Relaxed structures from a DFT study of these cases:
- Ir on Al's site in IrAl (Pm-3m)
- Al on Ir's site in IrAl (Pm-3m)
- interstitial Al in IrAl (Pm-3m)
- interstitial Ir in IrAl (Pm-3m)
- Ir vacancy in IrAl (Pm-3m)
- Al vacancy in IrAl (Pm-3m)

They can include metastable forms and reference structures, such as a clean host or a free molecule. Learned potentials proposed many of the starting structures, and made any amorphous part.

A periodic cell (Al107Ir109), relaxed in r2SCAN:
216
Lattice="8.9818 8.9818 8.9818 -8.9818 8.9818 -8.9818 -8.9818 -8.9818 8.9818" pbc="T T T"
Al -7.485 7.532 -7.485
Ir -5.948 8.941 -5.948
Al -7.485 4.49 -4.491
Al -7.485 7.477 -4.483
Al -4.483 7.477 -4.483
Al -4.483 10.479 -4.483
Ir -8.981 2.993 -2.994
Ir -5.989 2.993 -2.994
Ir -8.982 5.983 -2.989
Ir -5.988 5.983 -2.989
Ir -2.994 5.988 -2.994
Ir -5.988 8.982 -2.98
Ir -2.989 8.982 -2.989
Ir -2.989 11.976 -2.989
Al -10.478 1.497 -1.497
Al -7.485 1.497 -1.498
Al -4.492 1.497 -1.497
Al -10.479 4.489 -1.495
Al -7.485 4.489 -1.495
Al -4.491 4.489 -1.495
Al -1.505 4.499 -1.505
Al -7.485 7.485 -1.496
Al -4.493 7.487 -1.497
Al -1.495 7.485 -1.495
Al -4.491 10.479 -1.496
Al -1.495 10.479 -1.495
Al -1.495 13.473 -1.495
Ir -11.962 0 0
Ir -8.978 0.001 0.001
Ir -5.992 0.001 0.001
Ir -3.008 0 0
Ir -11.962 2.994 0
Ir -8.978 2.993 0.001
Ir -5.992 2.993 0.001
Ir -3.008 2.994 0
Ir -0.04 3.034 -0.04
Ir -8.981 5.988 0.001
Ir -5.989 5.988 0.001
Ir -2.999 5.993 0
Ir 0 6.002 0
Ir -5.988 8.982 0.004
Ir -2.994 8.983 0.001
Ir 0.001 8.986 0.001
Ir -2.994 11.975 0.001
Ir 0.001 11.972 0.001
Ir 0 14.956 0
Al -10.478 -1.497 1.497
Al -7.485 -1.498 1.497
Al -4.492 -1.497 1.497
Al -13.52 1.497 1.497
Al -10.482 1.497 1.497
Al -7.485 1.497 1.497
Al -4.487 1.497 1.497
Al -1.45 1.497 1.497
Ir 1.497 1.497 1.497
Al 1.497 4.444 1.497
Al -10.478 4.49 1.497
Al -7.485 4.492 1.497
Al -4.492 4.49 1.497
Al -1.505 4.499 1.497
Al -7.485 7.484 1.497
Al -4.493 7.487 1.497
Al -1.497 7.486 1.497
Al 1.497 7.481 1.497
Al -4.49 10.479 1.497
Al -1.498 10.479 1.497
Al 1.497 10.479 1.497
Al -1.497 13.472 1.497
Al 1.497 13.476 1.497
Ir -8.981 -2.994 2.993
Ir -5.989 -2.994 2.993
Ir -11.962 0 2.994
Ir -8.978 0.001 2.993
Ir -5.992 0.001 2.993
Ir -3.008 0 2.994
Ir -0.04 -0.04 3.034
Ir -11.962 2.994 2.994
Ir -8.978 2.993 2.993
Ir -5.992 2.993 2.993
Ir -3.008 2.994 2.994
Ir -0.04 3.034 3.034
Ir 3.034 3.034 3.034
Ir -8.981 5.988 2.993
Ir -5.989 5.988 2.993
Ir -2.999 5.993 2.994
Ir 0 6.002 2.994
Ir 2.994 6.002 2.994
Ir -5.988 8.982 2.99
Ir -2.994 8.983 2.993
Ir 0.001 8.986 2.993
Ir 2.993 8.986 2.993
Ir -2.994 11.975 2.993
Ir 0.001 11.972 2.993
Ir 2.993 11.972 2.993
Ir 0 14.956 2.994
Ir 2.994 14.956 2.994
Al 1.497 1.497 4.444
Al -7.485 -4.491 4.49
Al -10.479 -1.495 4.489
Al -7.485 -1.495 4.489
Al -4.491 -1.495 4.489
Al -1.505 -1.505 4.499
Al -10.478 1.497 4.49
Al -7.485 1.497 4.492
Al -4.492 1.497 4.49
Al -1.505 1.497 4.499
Al -10.479 4.489 4.489
Al -7.485 4.489 4.489
Al -4.491 4.489 4.489
Al -1.505 4.499 4.499
Al 1.497 4.499 4.499
Al 4.499 4.499 4.499
Al -7.485 7.485 4.49
Al -4.493 7.487 4.491
Al -1.495 7.485 4.489
Al 1.497 7.486 4.49
Al 4.489 7.485 4.489
Al -4.491 10.479 4.49
Al -1.495 10.479 4.489
Al 1.497 10.479 4.492
Al 4.489 10.479 4.489
Al -1.495 13.473 4.489
Al 4.489 13.473 4.489
Ir -8.982 -2.989 5.983
Ir -5.988 -2.989 5.983
Ir -2.994 -2.994 5.988
Ir -8.981 0.001 5.988
Ir -5.989 0.001 5.988
Ir -2.999 0 5.993
Ir 0 0 6.002
Ir -8.981 2.993 5.988
Ir -5.989 2.993 5.988
Ir -2.999 2.994 5.993
Ir 0 2.994 6.002
Ir 2.994 2.994 6.002
Ir -8.982 5.983 5.983
Ir -5.988 5.983 5.983
Ir -2.994 5.988 5.988
Ir 0 5.993 5.993
Ir 2.994 5.993 5.993
Ir 5.988 5.988 5.988
Ir -5.988 8.982 5.974
Ir -2.989 8.982 5.983
Ir 0.001 8.983 5.988
Ir 2.993 8.983 5.988
Ir 5.983 8.982 5.983
Ir -2.989 11.976 5.983
Ir 5.983 11.976 5.983
Al -7.485 -7.485 7.532
Al -7.485 -4.483 7.477
Al -4.483 -4.483 7.477
Al -7.485 -1.496 7.485
Al -4.493 -1.497 7.487
Al -1.495 -1.495 7.485
Al -7.485 1.497 7.484
Al -4.493 1.497 7.487
Al -1.497 1.497 7.486
Al 1.497 1.497 7.481
Al -7.485 4.49 7.485
Al -4.493 4.491 7.487
Al -1.495 4.489 7.485
Al 1.497 4.49 7.486
Al 4.489 4.489 7.485
Al -7.485 7.477 7.477
Al -4.483 7.477 7.477
Al -1.497 7.487 7.487
Al 1.497 7.487 7.487
Al 4.491 7.487 7.487
Al 7.477 7.477 7.477
Al -4.483 10.479 7.477
Al 7.477 10.479 7.477
Ir -5.948 -5.948 8.941
Ir -5.948 8.941 8.941
Ir 8.941 8.941 8.941
Ir -5.988 -2.98 8.982
Ir -2.989 -2.989 8.982
Ir -5.988 0.004 8.982
Ir -2.994 0.001 8.983
Ir 0.001 0.001 8.986
Ir -5.988 2.99 8.982
Ir -2.994 2.993 8.983
Ir 0.001 2.993 8.986
Ir 2.993 2.993 8.986
Ir -5.988 5.974 8.982
Ir -2.989 5.983 8.982
Ir 0.001 5.988 8.983
Ir 2.993 5.988 8.983
Ir 5.983 5.983 8.982
Al -4.483 -4.483 10.479
Al -4.491 -1.496 10.479
Al -1.495 -1.495 10.479
Al -4.49 1.497 10.479
Al -1.498 1.497 10.479
Al 1.497 1.497 10.479
Al -4.491 4.49 10.479
Al -1.495 4.489 10.479
Al 1.497 4.492 10.479
Al 4.489 4.489 10.479
Al -4.483 7.477 10.479
Al 7.477 7.477 10.479
Ir -2.989 -2.989 11.976
Ir -2.994 0.001 11.975
Ir 0.001 0.001 11.972
Ir -2.994 2.993 11.975
Ir 0.001 2.993 11.972
Ir 2.993 2.993 11.972
Ir -2.989 5.983 11.976
Ir 5.983 5.983 11.976
Al -1.495 -1.495 13.473
Al -1.497 1.497 13.472
Al 1.497 1.497 13.476
Al -1.495 4.489 13.473
Al 4.489 4.489 13.473
Ir 0 0 14.956
Ir 0 2.994 14.956
Ir 2.994 2.994 14.956

A periodic cell (Al109Ir107), relaxed in r2SCAN:
216
Lattice="8.9818 8.9818 8.9818 -8.9818 8.9818 -8.9818 -8.9818 -8.9818 8.9818" pbc="T T T"
Al -7.456 7.456 -7.456
Ir -8.982 5.98 -5.98
Ir -5.981 5.981 -5.981
Ir -5.98 8.982 -5.98
Al -10.479 4.489 -4.489
Al -7.485 4.489 -4.489
Al -4.491 4.491 -4.491
Al -7.49 7.49 -4.491
Al -4.489 7.485 -4.489
Al -4.489 10.479 -4.489
Ir -11.975 2.993 -2.993
Ir -8.982 2.994 -2.994
Ir -5.989 2.993 -2.993
Ir -3.001 3.001 -3.001
Ir -8.982 5.989 -2.992
Ir -5.988 5.988 -2.993
Ir -2.993 5.989 -2.993
Ir -5.989 8.982 -2.992
Ir -2.994 8.982 -2.994
Ir -2.993 11.975 -2.993
Al -13.473 1.492 -1.492
Al -10.478 1.497 -1.497
Al -7.486 1.497 -1.497
Al -4.49 1.492 -1.492
Al -1.526 1.526 -1.526
Al -10.479 4.491 -1.497
Al -7.485 4.491 -1.497
Al -4.493 4.493 -1.497
Al -1.492 4.49 -1.492
Al -7.485 7.485 -1.496
Al -4.491 7.485 -1.497
Al -1.497 7.486 -1.497
Al -4.491 10.479 -1.497
Al -1.497 10.478 -1.497
Al -1.492 13.473 -1.492
Ir -15.02 0 0
Ir -11.974 0 0
Ir -8.982 0 0
Ir -5.989 0 0
Ir -2.943 0 0
Al 0 0 0
Ir 0 2.943 0
Ir -11.973 2.993 0
Ir -8.982 2.995 0
Ir -5.99 2.993 0
Ir -3.002 3.002 0
Ir -8.982 5.987 0
Ir -5.988 5.988 0
Ir -2.993 5.99 0
Ir 0 5.989 0
Ir -5.987 8.982 0
Ir -2.995 8.982 0
Ir 0 8.982 0
Ir -2.993 11.973 0
Ir 0 11.974 0
Ir 0 15.02 0
Al -13.473 -1.492 1.492
Al -10.478 -1.497 1.497
Al -7.486 -1.497 1.497
Al -4.49 -1.492 1.492
Al -1.526 -1.526 1.526
Al -13.473 1.492 1.492
Al -10.478 1.497 1.497
Al -7.486 1.497 1.497
Al -4.49 1.492 1.492
Al -1.526 1.526 1.526
Al 1.526 1.526 1.526
Al -10.479 4.491 1.497
Al -7.485 4.491 1.497
Al -4.493 4.493 1.497
Al -1.492 4.49 1.492
Al 1.492 4.49 1.492
Al -7.485 7.485 1.496
Al -4.491 7.485 1.497
Al -1.497 7.486 1.497
Al 1.497 7.486 1.497
Al -4.491 10.479 1.497
Al -1.497 10.478 1.497
Al 1.497 10.478 1.497
Al -1.492 13.473 1.492
Al 1.492 13.473 1.492
Ir 0 0 2.943
Ir -11.975 -2.993 2.993
Ir -8.982 -2.994 2.994
Ir -5.989 -2.993 2.993
Ir -3.001 -3.001 3.001
Ir -11.973 0 2.993
Ir -8.982 0 2.995
Ir -5.99 0 2.993
Ir -3.002 0 3.002
Ir -11.975 2.993 2.993
Ir -8.982 2.994 2.994
Ir -5.989 2.993 2.993
Ir -3.001 3.001 3.001
Ir 0 3.002 3.002
Ir 3.001 3.001 3.001
Ir -8.982 5.989 2.992
Ir -5.988 5.988 2.993
Ir -2.993 5.989 2.993
Ir 0 5.99 2.993
Ir 2.993 5.989 2.993
Ir -5.989 8.982 2.992
Ir -2.994 8.982 2.994
Ir 0 8.982 2.995
Ir 2.994 8.982 2.994
Ir -2.993 11.975 2.993
Ir 0 11.973 2.993
Ir 2.993 11.975 2.993
Al -10.479 -4.489 4.489
Al -7.485 -4.489 4.489
Al -4.491 -4.491 4.491
Al -10.479 -1.497 4.491
Al -7.485 -1.497 4.491
Al -4.493 -1.497 4.493
Al -1.492 -1.492 4.49
Al -10.479 1.497 4.491
Al -7.485 1.497 4.491
Al -4.493 1.497 4.493
Al -1.492 1.492 4.49
Al 1.492 1.492 4.49
Al -10.479 4.489 4.489
Al -7.485 4.489 4.489
Al -4.491 4.491 4.491
Al -1.497 4.493 4.493
Al 1.497 4.493 4.493
Al 4.491 4.491 4.491
Al -7.49 7.49 4.491
Al -4.489 7.485 4.489
Al -1.497 7.485 4.491
Al 1.497 7.485 4.491
Al 4.489 7.485 4.489
Al -4.489 10.479 4.489
Al -1.497 10.479 4.491
Al 1.497 10.479 4.491
Al 4.489 10.479 4.489
Ir -8.982 -5.98 5.98
Ir -5.981 -5.981 5.981
Ir -8.982 -2.992 5.989
Ir -5.988 -2.993 5.988
Ir -2.993 -2.993 5.989
Ir -8.982 0 5.987
Ir -5.988 0 5.988
Ir -2.993 0 5.99
Ir 0 0 5.989
Ir -8.982 2.992 5.989
Ir -5.988 2.993 5.988
Ir -2.993 2.993 5.989
Ir 0 2.993 5.99
Ir 2.993 2.993 5.989
Ir -8.982 5.98 5.98
Ir -5.981 5.981 5.981
Ir -2.993 5.988 5.988
Ir 0 5.988 5.988
Ir 2.993 5.988 5.988
Ir 5.981 5.981 5.981
Ir -5.98 8.982 5.98
Ir -2.992 8.982 5.989
Ir 0 8.982 5.987
Ir 2.992 8.982 5.989
Ir 5.98 8.982 5.98
Al -7.456 -7.456 7.456
Al -7.49 -4.491 7.49
Al -4.489 -4.489 7.485
Al -7.485 -1.496 7.485
Al -4.491 -1.497 7.485
Al -1.497 -1.497 7.486
Al -7.485 1.496 7.485
Al -4.491 1.497 7.485
Al -1.497 1.497 7.486
Al 1.497 1.497 7.486
Al -7.49 4.491 7.49
Al -4.489 4.489 7.485
Al -1.497 4.491 7.485
Al 1.497 4.491 7.485
Al 4.489 4.489 7.485
Al -7.456 7.456 7.456
Al -4.491 7.49 7.49
Al -1.496 7.485 7.485
Al 1.496 7.485 7.485
Al 4.491 7.49 7.49
Al 7.456 7.456 7.456
Ir -5.98 -5.98 8.982
Ir -5.989 -2.992 8.982
Ir -2.994 -2.994 8.982
Ir -5.987 0 8.982
Ir -2.995 0 8.982
Ir 0 0 8.982
Ir -5.989 2.992 8.982
Ir -2.994 2.994 8.982
Ir 0 2.995 8.982
Ir 2.994 2.994 8.982
Ir -5.98 5.98 8.982
Ir -2.992 5.989 8.982
Ir 0 5.987 8.982
Ir 2.992 5.989 8.982
Ir 5.98 5.98 8.982
Al -4.489 -4.489 10.479
Al -4.491 -1.497 10.479
Al -1.497 -1.497 10.478
Al -4.491 1.497 10.479
Al -1.497 1.497 10.478
Al 1.497 1.497 10.478
Al -4.489 4.489 10.479
Al -1.497 4.491 10.479
Al 1.497 4.491 10.479
Al 4.489 4.489 10.479
Ir -2.993 -2.993 11.975
Ir -2.993 0 11.973
Ir 0 0 11.974
Ir -2.993 2.993 11.975
Ir 0 2.993 11.973
Ir 2.993 2.993 11.975
Al -1.492 -1.492 13.473
Al -1.492 1.492 13.473
Al 1.492 1.492 13.473
Ir 0 0 15.02
